Relaxed structures from a DFT study of one W atom on free-standing pristine monolayer 1H-WS2

They can include metastable forms and reference structures, such as a clean host or a free molecule. Learned potentials proposed many of the starting structures, and made any amorphous part.

A slab (S54W28, net moment 4 μB), relaxed in r2SCAN+rVV10:
82
Lattice="14.2655 8.2362 0 -14.2655 8.2362 0 0 0 17" pbc="T T F"
S -0.001 3.648 6.047
S -6.346 3.663 6.028
S -3.174 3.664 6.029
S 3.171 3.664 6.029
S 6.344 3.663 6.028
S -11.107 6.412 6.047
S -7.933 6.409 6.032
S -4.759 6.408 6.027
S -1.586 6.398 6.032
S 1.584 6.398 6.032
S 4.757 6.407 6.027
S 7.931 6.409 6.032
S 11.105 6.412 6.047
S -3.171 9.148 6.027
S -0.001 9.146 6.028
S 3.169 9.148 6.027
S -9.507 9.152 6.029
S -6.339 9.153 6.027
S 6.336 9.153 6.027
S 9.505 9.152 6.029
S -4.75 11.901 6.032
S -1.588 11.893 6.029
S 1.585 11.893 6.029
S 4.748 11.901 6.032
S -1.581 0.912 6.06
S 1.579 0.912 6.06
S -0.001 14.647 6.06
W -3.187 1.839 7.588
W -0.001 1.833 7.625
W 3.185 1.839 7.588
W -7.93 4.578 7.593
W -4.761 4.58 7.591
W -1.589 4.572 7.601
W 1.587 4.572 7.601
W 4.759 4.58 7.591
W 7.928 4.578 7.593
W -12.679 7.32 7.625
W -9.513 7.325 7.601
W -6.342 7.323 7.591
W -3.173 7.319 7.591
W -0.001 7.317 7.593
W 3.17 7.319 7.591
W 6.34 7.323 7.591
W 9.511 7.325 7.601
W 12.677 7.32 7.625
W -7.92 10.068 7.591
W -4.754 10.066 7.591
W -1.588 10.06 7.591
W 1.585 10.06 7.591
W 4.752 10.066 7.591
W 7.918 10.068 7.591
W -3.167 12.811 7.601
W -0.001 12.794 7.588
W 3.165 12.811 7.601
S -1.597 0.921 9.208
S 1.595 0.921 9.208
S -6.345 3.663 9.154
S -3.182 3.666 9.16
S -0.001 3.672 9.177
S 3.18 3.666 9.16
S 6.343 3.663 9.154
S -11.087 6.4 9.176
S -7.925 6.407 9.158
S -4.759 6.408 9.155
S -1.588 6.406 9.158
S 1.586 6.406 9.158
S 4.756 6.408 9.155
S 7.923 6.407 9.158
S 11.085 6.4 9.177
S -3.172 9.148 9.155
S -0.001 9.147 9.154
S 3.17 9.148 9.155
S -9.501 9.158 9.16
S -6.338 9.152 9.155
S 6.336 9.152 9.155
S 9.499 9.158 9.16
S -4.756 11.895 9.158
S -1.585 11.885 9.16
S 1.583 11.885 9.16
S 4.754 11.895 9.158
S -0.001 14.63 9.208
W -0.002 0.001 10.973

A slab (S54W28, net moment 4 μB), relaxed in r2SCAN+rVV10:
82
Lattice="14.2655 8.2362 0 -14.2655 8.2362 0 0 0 17" pbc="T T F"
S -1.549 0.914 6.216
S 1.585 0.914 6.217
S -3.149 3.648 6.173
S 0.018 3.629 6.217
S 3.186 3.648 6.173
S -6.321 3.651 6.155
S -7.913 6.398 6.155
S -4.738 6.393 6.155
S -1.568 6.386 6.165
S 1.604 6.386 6.165
S 4.774 6.393 6.156
S 7.949 6.398 6.156
S -9.5 9.145 6.165
S -6.324 9.141 6.151
S -3.152 9.138 6.151
S 0.018 9.133 6.155
S 3.188 9.138 6.151
S 6.36 9.141 6.152
S 9.536 9.145 6.165
S -7.908 11.887 6.156
S -4.736 11.887 6.152
S -1.565 11.886 6.155
S 1.601 11.885 6.155
S 4.772 11.887 6.151
S -3.144 14.635 6.165
S 0.018 14.634 6.173
S 3.18 14.635 6.165
W -3.165 1.826 7.744
W -7.909 4.565 7.716
W -4.743 4.568 7.725
W -1.579 4.573 7.744
W 1.616 4.573 7.744
W 4.78 4.568 7.725
W -9.493 7.31 7.726
W -6.324 7.311 7.716
W -3.155 7.313 7.72
W 0.018 7.309 7.726
W 3.192 7.313 7.72
W 6.36 7.311 7.717
W 9.53 7.31 7.726
W -11.064 10.062 7.744
W -7.903 10.057 7.72
W -4.737 10.055 7.714
W -1.567 10.053 7.716
W 1.604 10.053 7.716
W 4.773 10.055 7.714
W 7.939 10.057 7.72
W -6.32 12.801 7.717
W -3.153 12.796 7.72
W 0.018 12.793 7.725
W 3.189 12.796 7.72
W -1.568 15.531 7.744
W 1.604 15.531 7.744
W 0.018 1.819 7.792
S -3.17 3.66 9.305
S 3.206 3.66 9.305
S -7.905 6.394 9.282
S -4.743 6.401 9.284
S -1.575 6.414 9.295
S 1.611 6.414 9.295
S 4.779 6.401 9.284
S 7.942 6.394 9.282
S -9.471 9.137 9.295
S -6.318 9.14 9.28
S -3.154 9.144 9.28
S 0.018 9.142 9.282
S 3.191 9.144 9.28
S 6.354 9.141 9.28
S 9.508 9.137 9.295
S -7.899 11.888 9.284
S -4.739 11.882 9.28
S -1.569 11.877 9.284
S 1.606 11.877 9.284
S 4.775 11.882 9.28
S 7.935 11.888 9.284
S -3.165 14.614 9.295
S 0.018 14.61 9.305
S 3.201 14.614 9.295
S 0.018 3.731 9.373
S -12.592 9.099 9.373
S 12.629 9.1 9.373
W 0.018 1.819 10.849

A slab (S54W28, net moment 2 μB), relaxed in r2SCAN+rVV10:
82
Lattice="14.2655 8.2362 0 -14.2655 8.2362 0 0 0 17" pbc="T T F"
S -12.609 9.092 5.832
S 9.437 9.092 5.832
S -1.586 0.95 5.852
S -6.342 3.678 5.911
S -3.173 3.715 5.88
S 0.001 3.715 5.881
S 3.17 3.678 5.911
S -7.911 6.409 5.93
S 4.739 6.409 5.931
S 7.915 6.389 5.923
S -9.476 9.144 5.912
S 6.304 9.144 5.912
S -6.317 9.156 5.949
S 3.145 9.156 5.949
S -7.917 11.897 5.933
S 4.745 11.897 5.933
S 3.178 14.625 5.923
S -4.754 6.403 5.953
S -1.586 6.422 5.955
S 1.581 6.403 5.953
S 11.139 6.443 5.959
S -3.163 9.16 5.97
S -0.009 9.16 5.97
S -4.734 11.912 5.958
S -1.586 11.914 5.971
S 1.561 11.912 5.958
S -0.045 14.679 5.959
W 0.075 1.843 7.351
W -11.08 10.064 7.446
W 7.907 10.064 7.446
W 11.017 10.079 7.351
W -4.755 4.549 7.491
W 1.582 4.548 7.491
W -7.926 4.576 7.489
W -1.586 4.568 7.487
W 4.754 4.576 7.489
W 7.925 4.579 7.503
W -12.676 7.322 7.47
W -9.503 7.318 7.483
W -6.337 7.321 7.51
W -3.171 7.318 7.525
W -0.001 7.318 7.525
W 3.164 7.321 7.511
W 6.331 7.318 7.484
W 9.504 7.322 7.47
W 12.679 7.469 7.529
W -7.917 10.066 7.496
W -4.748 10.079 7.524
W -1.586 10.081 7.536
W 1.576 10.079 7.524
W 4.744 10.066 7.496
W -3.159 12.848 7.525
W -0.013 12.848 7.525
W 3.168 12.815 7.502
S 1.591 0.919 8.99
S 3.176 3.637 9.04
S -11.096 6.417 9.048
S 7.924 6.417 9.048
S -9.518 9.152 9.039
S 6.345 9.152 9.039
S 9.503 9.156 8.99
S 7.917 11.873 9.04
S -3.115 3.595 9.102
S -0.058 3.594 9.102
S 6.336 3.661 9.058
S -7.93 6.402 9.059
S -4.759 6.379 9.07
S -1.586 6.391 9.075
S 1.586 6.378 9.07
S 4.758 6.402 9.059
S 11.111 6.493 9.066
S -6.342 9.155 9.074
S -3.173 9.154 9.092
S 0.001 9.154 9.092
S 3.17 9.155 9.073
S -4.753 11.925 9.081
S -1.586 11.929 9.094
S 1.58 11.925 9.08
S 4.757 11.897 9.058
S -0.018 14.73 9.066
W -1.587 1.657 9.349
S 12.678 8.766 11.168

A slab (S54W28), relaxed in r2SCAN+rVV10:
82
Lattice="14.2655 8.2362 0 -14.2655 8.2362 0 0 0 17" pbc="T T F"
S 0.193 4.317 6.599
S 12.207 8.655 6.599
S -3.01 3.567 6.812
S -1.566 6.607 6.943
S 9.345 9.033 6.943
W -0.818 2.301 7.005
S -7.943 6.415 7.008
S -4.732 6.41 6.956
S 6.296 9.127 7.045
S -6.349 9.15 7.035
S -3.171 9.2 7.045
S 4.751 11.903 7.035
S 7.932 11.874 6.956
S 3.199 3.669 7.076
S 7.874 6.345 7.061
S -11.138 6.437 7.08
S 4.757 6.409 7.088
S 1.684 6.557 7.071
S -9.559 9.171 7.08
S 0.027 9.225 7.061
S 3.182 9.193 7.081
S -7.937 11.885 7.076
S -4.786 11.865 7.081
S -1.588 11.892 7.088
S 1.589 11.911 7.076
S -3.252 14.48 7.071
S 0.006 14.612 7.075
S 1.358 1.046 7.231
W -1.44 4.733 8.369
W 11.031 9.861 8.369
W -4.683 4.533 8.455
W -7.894 4.574 8.555
W 1.634 4.671 8.574
W -9.512 7.321 8.609
W -6.324 7.294 8.555
W -3.164 7.337 8.552
W 6.337 7.312 8.638
W 9.455 7.268 8.597
W 0.017 7.394 8.597
W -7.925 10.047 8.62
W -4.772 10.042 8.624
W -1.579 10.073 8.638
W 4.767 10.092 8.624
W 7.914 10.052 8.552
W 3.187 12.82 8.62
W -1.644 15.466 8.574
W 3.152 1.861 8.682
W 4.763 4.577 8.65
W 3.212 7.383 8.664
W 1.601 10.1 8.651
W -3.204 12.743 8.664
W -6.362 12.78 8.651
W 0.002 12.803 8.65
W 1.549 15.556 8.682
W 0.07 1.789 9.112
S -3.034 3.581 9.878
S -6.243 3.674 10.069
S -4.719 6.314 10.069
S -7.891 6.385 10.131
S -1.585 6.413 10.103
S 9.504 9.147 10.103
S 3.16 3.705 10.204
S 0.004 3.862 10.174
S 4.774 6.413 10.222
S 7.911 6.387 10.205
S 1.601 6.465 10.179
S 12.507 9.046 10.174
S -9.486 9.139 10.189
S -6.34 9.085 10.164
S -3.178 9.115 10.17
S 0.009 9.172 10.205
S 3.199 9.206 10.222
S 6.366 9.175 10.17
S -4.788 11.843 10.222
S -7.934 11.859 10.209
S -1.582 11.876 10.222
S 1.612 11.922 10.209
S 4.812 11.929 10.164
S -3.214 14.597 10.179
S -0.044 14.628 10.204
S 3.193 14.626 10.189
S -12.475 9.032 10.401
